Relaxed structures: F-43m CdTe(110) on P-31m CdAs2O6(10-10)

3 cells of CdTe(110) on 4 of CdAs2O6(10-10), with [1-10] along [1-210]; the film is strained by +5.0% and −0.4% in the plane and −1.4% along its normal. The learned potential PET-MAD placed the film on the substrate, for up to three pairs of terminations. DFT then relaxed up to 6 Å on each side of the interface, with the rest of the substrate held and the rest of the film rigid, and the same atoms of each slab alone.

The interface (40 As, 50 Cd, 120 O and 30 Te atoms), relaxed in r2SCAN+rVV10:
240
Lattice="4.8442 0 0 0 19.5087 0 0 0 57.6" pbc="T T F"
O 3.599 1.444 7.04
O 1.259 3.412 7.022
O 3.599 6.322 7.04
O 1.259 8.289 7.022
O 3.599 11.199 7.04
O 1.259 13.166 7.022
O 3.599 16.076 7.04
O 1.259 18.043 7.022
As 2.425 2.431 7.642
As 2.425 7.308 7.642
As 2.425 12.185 7.642
As 2.425 17.062 7.642
Cd 4.842 0 8.643
Cd 4.842 4.877 8.643
Cd 4.842 9.754 8.643
Cd 4.842 14.632 8.643
O 1.72 1.437 8.968
O 3.122 3.436 8.966
O 1.72 6.314 8.968
O 3.122 8.313 8.966
O 1.72 11.191 8.968
O 3.122 13.19 8.966
O 1.72 16.069 8.968
O 3.122 18.067 8.966
As 2.422 2.437 10.376
As 2.422 7.314 10.376
As 2.422 12.191 10.376
As 2.422 17.069 10.376
O 3.927 1.403 10.488
O 0.917 3.471 10.487
O 3.927 6.28 10.488
O 0.917 8.349 10.487
O 3.927 11.157 10.488
O 0.917 13.226 10.487
O 3.927 16.034 10.488
O 0.917 18.103 10.487
O 1.514 1.42 11.574
O 3.331 3.456 11.572
O 1.514 6.298 11.574
O 3.331 8.333 11.572
O 1.514 11.175 11.574
O 3.331 13.21 11.572
O 1.514 16.052 11.574
O 3.331 18.087 11.572
As 0 2.437 11.712
As 0 7.315 11.712
As 0 12.192 11.712
As 0 17.069 11.712
Cd 2.422 0 13.114
O 4.242 1.415 13.114
O 0.602 3.462 13.114
Cd 2.422 4.877 13.114
O 4.242 6.293 13.114
O 0.602 8.339 13.114
Cd 2.422 9.754 13.114
O 4.242 11.17 13.114
O 0.602 13.216 13.114
Cd 2.422 14.632 13.114
O 4.242 16.047 13.114
O 0.602 18.093 13.114
As 0 2.439 14.512
As 0 7.316 14.512
As 0 12.193 14.512
As 0 17.07 14.512
O 1.512 1.415 14.69
O 3.332 3.462 14.69
O 1.512 6.293 14.69
O 3.332 8.339 14.69
O 1.512 11.17 14.69
O 3.332 13.216 14.69
O 1.512 16.047 14.69
O 3.332 18.093 14.69
O 3.934 1.415 15.733
O 0.91 3.462 15.733
O 3.934 6.293 15.733
O 0.91 8.339 15.733
O 3.934 11.17 15.733
O 0.91 13.216 15.733
O 3.934 16.047 15.733
O 0.91 18.093 15.733
As 2.422 2.439 15.911
As 2.422 7.316 15.911
As 2.422 12.193 15.911
As 2.422 17.07 15.911
Cd 0 0 17.309
O 1.82 1.415 17.309
O 3.025 3.462 17.309
Cd 0 4.877 17.309
O 1.82 6.293 17.309
O 3.025 8.339 17.309
Cd 0 9.754 17.309
O 1.82 11.17 17.309
O 3.025 13.216 17.309
Cd 0 14.632 17.309
O 1.82 16.047 17.309
O 3.025 18.093 17.309
As 2.422 2.439 18.708
As 2.422 7.316 18.708
As 2.422 12.193 18.708
As 2.422 17.07 18.708
O 3.934 1.415 18.885
O 0.91 3.462 18.885
O 3.934 6.293 18.885
O 0.91 8.339 18.885
O 3.934 11.17 18.885
O 0.91 13.216 18.885
O 3.934 16.047 18.885
O 0.91 18.093 18.885
O 1.512 1.415 19.928
O 3.332 3.462 19.928
O 1.512 6.293 19.928
O 3.332 8.339 19.928
O 1.512 11.17 19.928
O 3.332 13.216 19.928
O 1.512 16.047 19.928
O 3.332 18.093 19.928
As 0 2.439 20.106
As 0 7.316 20.106
As 0 12.193 20.106
As 0 17.07 20.106
Cd 2.422 0 21.504
O 4.242 1.415 21.504
O 0.602 3.462 21.504
Cd 2.422 4.877 21.504
O 4.242 6.293 21.504
O 0.602 8.339 21.504
Cd 2.422 9.754 21.504
O 4.242 11.17 21.504
O 0.602 13.216 21.504
Cd 2.422 14.632 21.504
O 4.242 16.047 21.504
O 0.602 18.093 21.504
As 4.839 2.444 22.882
As 0.02 7.311 22.918
As 0.009 12.184 22.896
As 4.813 17.104 22.906
O 1.493 1.41 23.047
O 3.327 3.447 23.005
O 3.283 18.087 23.042
O 1.543 6.315 23.088
O 3.362 8.348 23.093
O 1.522 11.164 23.086
O 3.341 13.21 23.069
O 1.458 16.044 23.134
O 3.896 1.405 24.089
O 0.905 3.489 24.085
O 3.968 6.29 24.122
O 0.948 8.359 24.132
O 0.925 13.223 24.096
O 0.852 18.147 24.104
As 2.405 2.464 24.201
O 3.944 11.197 24.172
O 3.872 16.113 24.188
As 2.433 12.191 24.273
As 2.357 17.152 24.289
As 2.46 7.323 24.353
O 3.14 3.471 25.547
O 1.684 1.529 25.642
Cd 0.013 14.69 25.614
O 2.966 18.272 25.628
O 1.852 6.323 25.722
O 3.102 8.327 25.738
O 1.752 11.235 25.73
O 2.997 13.302 25.676
Cd 0.134 4.913 25.792
Cd 0.073 9.614 25.774
O 1.687 16.248 25.798
Cd 4.61 0.324 25.985
As 2.378 2.605 26.903
As 2.073 12.495 26.97
As 2.082 17.54 27.001
As 2.74 7.135 27.216
O 0.714 13.383 27.236
O 3.985 6.027 27.341
O 0.799 18.493 27.378
O 1.288 3.681 27.494
O 3.504 1.618 27.597
O 0.043 8.842 27.795
O 3.143 16.981 28.101
O 3.011 11.899 28.164
Te 0.275 9.288 29.659
Te 0.503 15.211 29.883
Cd 2.697 10.739 30.046
Te 0.582 2.16 30.078
Cd 2.93 16.532 30.355
Cd 2.997 3.421 30.601
Cd 0.423 7.29 32.096
Te 2.859 5.77 32.169
Cd 0.431 13.792 32.222
Te 2.916 18.608 32.248
Cd 0.496 0.578 32.331
Te 2.845 12.248 32.342
Te 0.437 2.424 34.507
Cd 2.859 3.975 34.507
Te 0.437 8.927 34.507
Cd 2.859 10.478 34.507
Te 0.437 15.43 34.507
Cd 2.859 16.981 34.507
Cd 0.437 0.724 36.782
Te 2.859 5.676 36.781
Cd 0.437 7.227 36.782
Te 2.859 12.179 36.781
Cd 0.437 13.73 36.782
Te 2.859 18.681 36.781
Te 0.437 2.424 39.056
Cd 2.859 3.975 39.057
Te 0.437 8.927 39.056
Cd 2.859 10.478 39.057
Te 0.437 15.43 39.056
Cd 2.859 16.981 39.057
Cd 0.437 0.724 41.331
Te 2.859 5.676 41.331
Cd 0.437 7.227 41.331
Te 2.859 12.179 41.331
Cd 0.437 13.73 41.331
Te 2.859 18.681 41.331
Te 0.437 2.424 43.605
Cd 2.859 3.975 43.606
Te 0.437 8.927 43.605
Cd 2.859 10.478 43.606
Te 0.437 15.43 43.605
Cd 2.859 16.981 43.606
Cd 0.437 0.724 45.881
Te 2.859 5.676 45.88
Cd 0.437 7.227 45.881
Te 2.859 12.179 45.88
Cd 0.437 13.73 45.881
Te 2.859 18.681 45.88
Te 0.437 2.454 48.127
Te 0.437 8.957 48.127
Te 0.437 15.46 48.127
Cd 2.861 4.003 48.206
Cd 2.861 10.506 48.206
Cd 2.861 17.009 48.206
Cd 0.442 0.24 49.833
Cd 0.442 6.743 49.833
Cd 0.442 13.246 49.833
Te 2.865 5.519 50.573
Te 2.865 12.022 50.573
Te 2.865 18.524 50.573

The strained slab of F-43m CdTe(110) alone (30 Cd and 30 Te atoms), relaxed in r2SCAN+rVV10:
60
Lattice="4.8442 0 0 0 19.5087 0 0 0 34.56" pbc="T T F"
Te 0.074 2.604 6.897
Te 0.079 9.107 6.898
Te 0.076 15.609 6.897
Cd 2.497 3.827 7.641
Cd 2.503 10.327 7.64
Cd 2.498 16.831 7.641
Cd 0.074 1.094 9.268
Te 2.495 6.045 9.345
Cd 0.077 7.597 9.269
Te 2.494 12.547 9.344
Cd 0.073 14.099 9.268
Te 2.494 19.05 9.344
Te 0.07 2.763 11.596
Cd 2.492 4.314 11.597
Te 0.07 9.266 11.596
Cd 2.492 10.817 11.597
Te 0.07 15.769 11.596
Cd 2.492 17.32 11.597
Cd 0.07 1.063 13.871
Te 2.492 6.014 13.871
Cd 0.07 7.566 13.871
Te 2.492 12.517 13.871
Cd 0.07 14.068 13.871
Te 2.492 19.02 13.871
Te 0.07 2.763 16.146
Cd 2.492 4.314 16.146
Te 0.07 9.266 16.146
Cd 2.492 10.817 16.146
Te 0.07 15.769 16.146
Cd 2.492 17.32 16.146
Cd 0.07 1.063 18.421
Te 2.492 6.014 18.42
Cd 0.07 7.566 18.421
Te 2.492 12.517 18.42
Cd 0.07 14.068 18.421
Te 2.492 19.02 18.42
Te 0.07 2.763 20.695
Cd 2.492 4.314 20.695
Te 0.07 9.266 20.695
Cd 2.492 10.817 20.695
Te 0.07 15.769 20.695
Cd 2.492 17.32 20.695
Cd 0.07 1.063 22.97
Te 2.492 6.014 22.97
Cd 0.07 7.566 22.97
Te 2.492 12.517 22.97
Cd 0.07 14.068 22.97
Te 2.492 19.02 22.97
Te 0.071 2.793 25.217
Te 0.071 9.296 25.217
Te 0.071 15.799 25.217
Cd 2.495 4.342 25.296
Cd 2.495 10.845 25.296
Cd 2.495 17.348 25.296
Cd 0.076 0.579 26.922
Cd 0.076 7.082 26.922
Cd 0.076 13.585 26.922
Te 2.498 5.857 27.663
Te 2.498 12.36 27.663
Te 2.498 18.863 27.663
